Relaxed structures from a DFT study of randomly placed Ni vacancies in Ni5Al3 (Cmmm); 6.2 per 100 lattice sites, or 10% of the Ni sites

They can include metastable forms, forms that only their symmetry keeps from distorting, and reference structures, such as a clean host or a free molecule. Many lattices were held, and may come from another functional. Learned potentials proposed many of the starting structures, and made any amorphous part.

A periodic cell (72 Al and 108 Ni atoms), relaxed in PBEsol with the lattice free:
180
Lattice="6.1184 7.5968 -7.6359 -9.1577 3.7817 -7.6357 -3.0442 11.3981 7.6514" pbc="T T T"
Al -3.092 12.964 -13.372
Al -3.212 9.837 -13.324
Ni -1.364 11.308 -13.24
Ni -1.575 9.481 -11.477
Ni -1.561 13.237 -11.455
Ni -6.101 7.616 -11.416
Ni -4.532 9.431 -11.381
Ni -4.482 13.302 -11.385
Al -3.097 15.206 -11.437
Ni -1.373 11.334 -9.689
Al 0.059 9.309 -9.602
Al -6.083 13.462 -9.558
Ni -1.665 15.258 -9.624
Ni -4.452 7.546 -9.513
Ni -1.616 7.551 -9.533
Al -6.088 9.307 -9.538
Al -3.039 9.637 -9.523
Ni -4.651 11.412 -9.543
Ni -4.43 15.219 -9.475
Ni 1.363 11.476 -9.45
Al -2.958 13.141 -9.435
Ni -4.833 18.935 -9.45
Al -3.068 7.539 -7.651
Ni -1.489 9.445 -7.684
Ni -2.969 11.427 -7.66
Al -0.159 11.476 -7.663
Ni -9.111 3.83 -7.639
Ni -4.599 5.643 -7.647
Ni -6.176 7.538 -7.622
Ni 0.08 7.539 -7.635
Ni -7.593 9.51 -7.629
Ni -4.578 9.48 -7.631
Ni 1.538 9.502 -7.633
Al -6.073 11.399 -7.647
Ni 3.033 11.407 -7.609
Ni -4.6 13.343 -7.584
Ni 1.493 13.312 -7.616
Ni -6.236 15.233 -7.618
Al -2.952 15.182 -7.632
Ni -4.643 17.074 -7.589
Al -6.364 18.811 -7.605
Ni -3.055 18.966 -7.623
Ni -4.714 20.777 -7.567
Al 3.166 7.606 -7.491
Ni -4.781 3.845 -5.886
Al 2.993 5.512 -5.812
Al -6.208 5.864 -5.78
Ni -1.65 7.587 -5.823
Al -3.059 9.635 -5.752
Ni -4.789 18.962 -5.761
Al -2.968 5.438 -5.691
Al 0.01 5.862 -5.741
Ni -4.408 7.527 -5.702
Ni 1.661 7.628 -5.67
Al -6.056 9.304 -5.704
Al -0.005 9.313 -5.729
Al -9.151 9.678 -5.706
Al 3.07 9.727 -5.703
Ni -1.399 11.296 -5.733
Ni -7.439 11.389 -5.713
Ni -4.655 11.447 -5.737
Ni 1.286 11.426 -5.71
Al -2.914 13.137 -5.741
Al 3.069 13.068 -5.728
Al -0.124 13.477 -5.724
Al -6.263 13.627 -5.702
Ni -4.424 15.196 -5.724
Ni -1.651 15.301 -5.721
Al -6.263 16.794 -5.69
Al 0.035 16.94 -5.721
Al -3.046 17.314 -5.732
Al -3.021 20.659 -5.695
Ni -7.765 7.645 -5.598
Ni -7.482 19.062 -5.598
Al -9.105 15.193 -4.045
Ni 1.551 5.737 -3.867
Al 3.245 7.599 -3.94
Al -5.895 3.687 -3.84
Ni -3.038 3.786 -3.831
Al -0.247 3.915 -3.818
Ni -4.579 5.705 -3.839
Al -2.891 7.475 -3.833
Ni -0.09 7.537 -3.828
Ni -6.09 7.587 -3.796
Ni -7.607 9.524 -3.793
Ni -4.488 9.46 -3.808
Ni -1.557 9.461 -3.806
Ni 1.512 9.472 -3.835
Ni -9.176 11.34 -3.766
Al -6.045 11.399 -3.821
Ni -2.959 11.442 -3.806
Ni 3.078 11.368 -3.824
Al -0.187 11.467 -3.777
Ni -4.563 13.328 -3.848
Ni 1.514 13.263 -3.83
Ni 4.53 13.305 -3.783
Al -2.94 15.138 -3.826
Ni -6.145 15.193 -3.775
Ni -0.043 15.155 -3.849
Ni -4.523 17.046 -3.804
Ni -1.491 17.117 -3.786
Ni 1.484 17.149 -3.819
Al -6.048 18.937 -3.771
Ni -2.986 19.033 -3.817
Al -0.129 19.106 -3.804
Ni -7.672 13.234 -3.742
Ni -7.704 17.123 -3.744
Ni -10.487 15.133 -2.085
Al -3.101 2.142 -1.962
Ni 1.326 3.891 -2.044
Ni 1.723 7.576 -2.01
Ni 1.337 11.322 -1.976
Al -2.918 13.082 -1.982
Ni 1.619 15.24 -2.01
Al 0.064 1.688 -1.874
Al -2.989 5.476 -1.948
Al -6.167 5.904 -1.887
Al -0.027 5.907 -1.939
Ni -4.383 7.546 -1.949
Al -6.039 9.3 -1.914
Al 0.008 9.255 -1.93
Al -9.181 9.71 -1.869
Al -3.022 9.68 -1.871
Ni -7.442 11.389 -1.886
Ni -4.67 11.419 -1.937
Al 2.954 13.083 -1.866
Al 0.07 13.442 -1.855
Al -6.076 13.523 -1.887
Ni -7.881 15.176 -1.893
Ni -4.289 15.182 -1.865
Ni -1.577 15.183 -1.94
Al -6.094 16.831 -1.902
Al -2.953 17.278 -1.865
Ni 1.352 19.036 -1.882
Ni -1.326 3.758 -1.761
Ni -1.69 7.6 -1.828
Al -9.213 13.038 -1.84
Al -0.022 16.963 -1.818
Al -9.256 17.283 -1.809
Ni -1.31 19.028 -1.797
Ni -1.274 11.342 -1.681
Ni -1.521 1.955 -0.019
Al 0.275 3.671 0.026
Ni -1.491 5.649 0.004
Al -3.058 7.585 0.04
Ni 0.023 7.561 -0.002
Ni 1.524 9.434 -0.043
Ni -7.55 9.491 -0.032
Ni -4.597 9.454 0.025
Ni -1.439 9.489 0.038
Al -6.018 11.44 -0.015
Ni -3.035 11.359 0.018
Ni -7.669 13.315 0.012
Ni -4.435 13.317 -0.019
Ni -1.456 13.259 -0.006
Al -9.423 15.211 -0.011
Ni -6.077 15.157 -0.022
Ni 0.024 15.2 0.019
Al -2.787 15.271 0.021
Ni -4.536 17.044 0.001
Ni 1.576 17.09 -0.019
Al 0.254 11.458 0.212
Ni -1.305 3.758 1.838
Ni -7.448 11.374 1.827
Ni -4.355 15.101 1.784
Ni -4.491 7.565 1.921
Ni -1.671 7.601 1.919
Al 0.037 9.259 1.918
Al -2.953 9.781 1.927
Al -2.887 12.962 1.928
Al -6.145 13.513 1.938
Al 0.045 13.554 1.892
Ni -4.727 11.426 1.959
Ni -1.694 15.144 2.077
Al -3.067 7.629 3.802
Ni -1.451 9.461 3.823
Ni -3.015 11.378 3.825
Ni -4.54 13.258 3.817
Ni -1.512 13.348 3.874
Al -3.058 9.702 5.707

A periodic cell (72 Al and 108 Ni atoms), relaxed in PBEsol with the lattice free:
180
Lattice="0.0017 0.0022 -11.3411 -12.3881 -0.0132 0.002 0.015 15.1011 -0.0029" pbc="T T T"
Ni -0.04 0.007 -11.314
Ni -10.751 1.946 -11.251
Ni -4.654 1.879 -11.306
Ni -1.485 1.944 -11.329
Ni -9.163 3.769 -11.31
Ni -3.118 3.77 -11.328
Ni -4.751 5.606 -11.317
Ni -10.709 5.652 -11.323
Ni -12.328 7.473 -11.325
Al -3.121 7.474 -11.334
Ni -1.522 9.251 -11.333
Ni -4.524 9.453 -11.323
Ni -9.306 11.307 -11.317
Al -6.132 11.362 -11.333
Ni -10.984 13.028 -11.313
Ni -4.47 13.211 -11.326
Al -2.786 15.046 -11.327
Al -6.488 3.72 -11.17
Ni -7.895 7.646 -9.555
Al -6.232 1.566 -9.489
Ni -10.917 3.819 -9.457
Ni -1.319 3.805 -9.482
Al -3.123 5.412 -9.456
Al -6.161 9.286 -9.457
Ni -11.156 11.302 -9.522
Ni -4.69 11.317 -9.47
Ni -7.553 11.353 -9.47
Al -2.838 12.909 -9.515
Al -6.153 13.42 -9.466
Al -0.06 13.459 -9.454
Ni -10.686 15.037 -9.514
Ni -8.004 15.017 -9.541
Ni -4.351 15.063 -9.522
Al -12.328 1.705 -9.372
Al -9.154 2.147 -9.385
Al -3.077 2.127 -9.401
Ni -4.918 3.782 -9.419
Al -9.067 5.377 -9.385
Al -12.319 5.845 -9.445
Al -6.258 5.904 -9.421
Ni -10.603 7.53 -9.384
Ni -4.503 7.547 -9.44
Ni -1.703 7.474 -9.433
Al -0.013 9.189 -9.425
Al -9.324 9.709 -9.439
Al -2.907 9.705 -9.445
Al -9.343 12.936 -9.419
Ni -1.74 0.088 -9.233
Al -0.279 11.341 -7.69
Ni -4.483 13.11 -7.656
Al -9.43 0.004 -7.563
Ni -4.806 2.067 -7.612
Al -12.308 3.728 -7.564
Al -6.678 3.791 -7.579
Ni -3.057 3.767 -7.583
Ni -4.778 5.565 -7.576
Ni -1.519 5.611 -7.562
Ni -10.689 5.65 -7.562
Al -3.133 7.444 -7.566
Ni -12.335 7.468 -7.552
Al -9.081 7.522 -7.56
Ni -6.27 7.574 -7.572
Ni -4.575 9.441 -7.602
Ni -10.849 9.47 -7.567
Ni -7.759 9.544 -7.554
Ni -2.948 11.296 -7.58
Al -6.143 11.367 -7.569
Ni -10.91 13.105 -7.567
Ni -6.058 14.999 -7.582
Ni -12.293 0.083 -7.537
Ni -7.675 1.631 -7.545
Ni -9.159 3.738 -7.549
Ni -1.538 9.276 -7.515
Ni -7.76 13.214 -7.539
Ni -1.612 13.426 -7.525
Al -3.414 0.113 -7.361
Ni -4.944 3.774 -5.759
Ni -1.724 0.118 -5.664
Al -6.062 1.454 -5.659
Al -12.297 1.721 -5.749
Al -9.107 2.138 -5.708
Al -3.102 2.195 -5.721
Ni -10.906 3.819 -5.664
Ni -1.311 3.819 -5.659
Al -9.076 5.401 -5.726
Al -3.14 5.39 -5.677
Al -12.303 5.843 -5.676
Al -6.281 5.894 -5.735
Ni -1.71 7.437 -5.669
Ni -4.528 7.511 -5.709
Ni -10.599 7.553 -5.739
Al -0.004 9.196 -5.685
Al -6.129 9.306 -5.672
Al -3.079 9.558 -5.695
Al -9.315 9.744 -5.69
Ni -4.688 11.333 -5.702
Al -9.351 12.924 -5.693
Al -3.061 13.07 -5.664
Al -0.058 13.42 -5.68
Al -5.955 13.487 -5.651
Ni -7.876 7.675 -5.574
Ni -11.174 11.296 -5.629
Ni -1.451 11.306 -5.635
Ni -7.517 11.392 -5.636
Ni -10.656 15.013 -5.629
Ni -7.909 14.987 -5.613
Al -3.412 0.098 -3.959
Al -6.557 3.736 -4.009
Ni -10.716 1.971 -3.88
Ni -12.286 0.064 -3.814
Ni -1.546 1.903 -3.834
Ni -4.774 2.074 -3.755
Al -12.333 3.754 -3.768
Ni -9.135 3.774 -3.824
Ni -3.105 3.788 -3.785
Ni -10.715 5.642 -3.798
Ni -4.791 5.564 -3.815
Ni -1.527 5.648 -3.769
Ni -7.729 5.835 -3.771
Ni -12.322 7.485 -3.811
Al -3.176 7.465 -3.797
Ni -6.121 7.637 -3.766
Al -9.352 7.66 -3.773
Ni -1.568 9.285 -3.843
Ni -10.96 9.536 -3.766
Ni -7.703 9.509 -3.761
Ni -9.298 11.325 -3.802
Al -6.093 11.368 -3.766
Ni -10.965 13.048 -3.799
Ni -7.727 13.218 -3.785
Ni -1.592 13.436 -3.789
Ni -7.745 1.636 -3.742
Ni -4.483 9.525 -3.75
Ni -4.367 13.038 -3.656
Ni -6.018 15.004 -3.737
Al -0.361 11.373 -3.569
Al -9.525 15.002 -3.617
Ni -1.719 0.108 -2.067
Al -12.21 1.592 -1.894
Al -6.194 1.619 -1.851
Al -9.274 2.045 -1.911
Al -3.131 2.122 -1.893
Ni -10.908 3.76 -1.9
Ni -7.577 3.753 -1.893
Ni -4.944 3.773 -1.853
Ni -1.367 3.757 -1.892
Al -3.157 5.402 -1.896
Al -9.233 5.503 -1.898
Al -12.317 5.829 -1.897
Al -6.225 5.879 -1.886
Ni -4.472 7.542 -1.878
Ni -1.711 7.476 -1.926
Ni -10.699 7.594 -1.895
Ni -7.89 7.669 -1.892
Al -0.071 9.225 -1.903
Al -6.104 9.293 -1.885
Al -9.345 9.714 -1.889
Al -2.905 9.729 -1.903
Ni -7.544 11.333 -1.895
Al -9.344 12.91 -1.905
Al -6.094 13.38 -1.881
Al -12.266 13.632 -1.889
Ni -7.905 14.967 -1.884
Ni -11.14 11.334 -1.832
Ni -4.679 11.326 -1.819
Al -2.779 12.916 -1.79
Ni -4.351 15.063 -1.789
Al -9.582 14.986 -0.202
Ni -7.843 1.666 -0.043
Al -12.307 3.777 -0.02
Ni -1.53 5.64 -0.026
Ni -7.753 5.803 -0.014
Ni -6.151 7.615 -0.017
Al -9.365 7.661 -0.016
Ni -11.007 9.539 -0.004
Ni -7.719 9.496 -0.025
Ni -2.921 11.318 -0.005
Al -0.487 11.42 -0.03
Ni -7.793 13.198 -0.015
Ni -6.144 15.014 -0.01

A periodic cell (72 Al and 108 Ni atoms), relaxed in PBEsol with the lattice free:
180
Lattice="9.0919 -3.8153 7.6455 -9.098 -3.8164 7.6527 3.0338 -11.4592 -7.6562" pbc="T T T"
Ni 1.435 -11.409 -5.761
Al 0.029 -11.473 -3.857
Ni 1.569 -5.867 -3.9
Ni 4.568 -13.341 -3.813
Ni 3.105 -11.396 -3.827
Ni 1.534 -9.523 -3.821
Ni 1.392 -11.483 -1.994
Ni 1.692 -7.607 -2.043
Al 0.013 -13.561 -1.942
Al 6.025 -13.562 -1.88
Al -3.058 -13.161 -1.866
Al 3.015 -13.197 -1.881
Ni -1.332 -11.443 -1.889
Al 3.008 -9.731 -1.88
Al -0.056 -9.266 -1.902
Al -0.132 -6.106 -1.938
Ni 4.673 -11.475 -1.847
Ni 7.367 -11.495 -1.834
Ni 4.375 -7.6 -1.769
Al 0.214 -3.812 -0.231
Al 2.982 -15.285 0.025
Ni -5.97 -15.192 -0.013
Al -3.126 -15.177 -0.038
Ni -1.443 -13.36 0.013
Ni 1.411 -13.432 0.037
Ni 7.562 -13.388 0.021
Ni -3.1 -11.521 -0.015
Ni 9.087 -11.46 0.013
Al 0.15 -11.375 -0.012
Ni 2.931 -11.424 0.036
Ni -1.558 -9.634 0.005
Ni 4.525 -9.512 0.03
Ni -0.005 -7.728 -0.015
Al 2.858 -7.72 -0.001
Ni 1.447 -5.82 0.02
Ni 4.499 -5.698 0.002
Ni -1.421 -5.636 0.01
Ni 2.947 -3.828 -0.049
Ni 4.509 -13.352 0.058
Al 6.015 -11.434 0.061
Al 6.105 -5.943 1.846
Al -3.063 -5.525 1.801
Ni -1.306 -3.784 1.84
Ni 1.35 -3.758 1.812
Ni -1.711 -15.31 1.856
Ni 4.397 -15.28 1.904
Ni 7.737 -15.284 1.872
Al -5.904 -13.536 1.903
Al 6.046 -13.533 1.932
Al -3.075 -13.196 1.927
Al 2.998 -13.175 1.921
Al 9.116 -13.154 1.889
Ni -1.376 -11.477 1.892
Ni -4.619 -11.354 1.903
Ni 7.419 -11.428 1.909
Al 2.917 -9.757 1.897
Al 9.132 -9.754 1.888
Al -2.981 -9.69 1.947
Al -0.02 -9.419 1.878
Al 6.049 -9.315 1.937
Ni 1.575 -7.658 1.918
Ni -1.619 -7.604 1.876
Ni 4.299 -7.636 1.911
Al 2.935 -5.539 1.934
Al 3.052 -2.118 1.884
Al 0.022 -1.707 1.893
Ni -4.348 -15.333 1.956
Ni 1.578 -15.274 1.965
Al -0.12 -13.554 2.033
Ni 1.288 -11.542 2.013
Ni 4.685 -11.415 2.016
Ni -4.269 -7.654 2.017
Al 0.039 -5.867 1.979
Ni 7.543 -17.139 3.817
Ni -0.121 -15.273 3.846
Al 3.046 -15.278 3.817
Ni 6.051 -15.251 3.805
Ni 1.496 -13.461 3.832
Ni 7.604 -13.432 3.772
Ni 4.525 -13.292 3.828
Al -5.83 -11.56 3.841
Ni 9.039 -11.467 3.785
Ni 1.407 -9.487 3.814
Ni 7.635 -9.427 3.8
Ni -6.114 -7.642 3.805
Ni -0.058 -7.597 3.846
Al 2.853 -7.585 3.832
Ni 6.032 -7.634 3.784
Ni -4.458 -5.807 3.821
Ni 4.516 -5.734 3.767
Ni -1.557 -5.601 3.754
Al 0.165 -3.889 3.818
Ni 2.934 -3.875 3.809
Ni -3.054 -3.771 3.816
Al 6.023 -3.834 3.827
Ni -1.439 -1.934 3.801
Ni 4.464 -1.937 3.85
Ni 1.494 -17.156 3.854
Al -3.012 -15.171 3.856
Ni -3.078 -11.568 3.851
Ni 2.915 -11.443 3.854
Ni -1.476 -9.72 3.854
Ni 4.501 -9.559 3.86
Ni -4.5 -9.494 3.889
Al 0.102 -11.517 4.013
Al 6.282 -11.407 3.958
Al -2.739 -7.668 3.992
Ni 4.355 -7.57 5.603
Al -0.025 -16.983 5.746
Ni 4.42 -15.185 5.66
Al -0.062 -13.587 5.713
Al 6.103 -13.519 5.704
Al -3.092 -13.189 5.697
Ni 4.676 -11.461 5.67
Al -6.226 -9.239 5.727
Ni -4.393 -7.658 5.738
Ni 7.714 -7.665 5.681
Al -6.18 -6.032 5.683
Al -0.138 -6.032 5.721
Al 6.073 -5.91 5.705
Al 2.931 -5.558 5.67
Al -3.019 -5.538 5.743
Ni -4.695 -3.821 5.746
Ni -1.346 -3.837 5.668
Ni 4.652 -3.84 5.735
Ni 7.464 -3.786 5.712
Al 3.114 -17.347 5.768
Ni 1.683 -15.259 5.77
Al 2.903 -13.053 5.755
Ni -1.418 -11.478 5.78
Al -3.034 -9.752 5.786
Al 2.885 -9.847 5.752
Al -0.196 -9.258 5.832
Al 5.974 -9.343 5.806
Ni 1.341 -3.8 5.832
Ni 1.62 -7.715 5.858
Al 0.124 -11.437 7.528
Al 6.166 -11.394 7.536
Al -2.812 -7.686 7.538
Ni 1.548 -17.154 7.643
Al 3.201 -15.319 7.627
Ni -1.524 -13.32 7.64
Ni 4.617 -13.28 7.611
Al 3.229 -7.741 7.623
Ni 6.007 -7.644 7.613
Ni -4.543 -5.772 7.591
Ni 1.486 -5.779 7.608
Ni 4.549 -5.699 7.603
Ni 7.655 -5.74 7.594
Ni -7.569 -5.643 7.633
Al 6.102 -3.818 7.627
Ni 1.557 -13.449 7.688
Ni -3.003 -11.402 7.698
Ni 3.06 -11.407 7.657
Ni 1.497 -9.467 7.697
Ni -0.167 -7.629 7.661
Ni -1.625 -5.606 7.707
Ni 2.997 -3.827 7.66
Ni 1.37 -11.425 9.513
Al 3.137 -9.744 9.502
Al -0.101 -9.349 9.454
Ni -4.393 -7.684 9.48
Ni 1.681 -7.621 9.494
Al 6.108 -5.886 9.532
Al 3.022 -5.543 9.52
Ni 1.779 -15.323 9.559
Al 3.087 -13.14 9.552
Ni -1.274 -11.486 9.616
Ni -1.708 -7.58 9.616
Ni 4.432 -7.567 9.596
Al -0.021 -5.898 9.559
Al -3.11 -5.556 9.586
Ni 1.503 -9.47 11.33
Ni -1.481 -9.596 11.441
Al 3.081 -7.661 11.447
Ni -0.015 -7.613 11.428
Ni 1.543 -5.735 11.472
Al 0.273 -11.488 11.615
Al 0.02 -9.35 13.329
Ni 1.673 -7.679 13.286
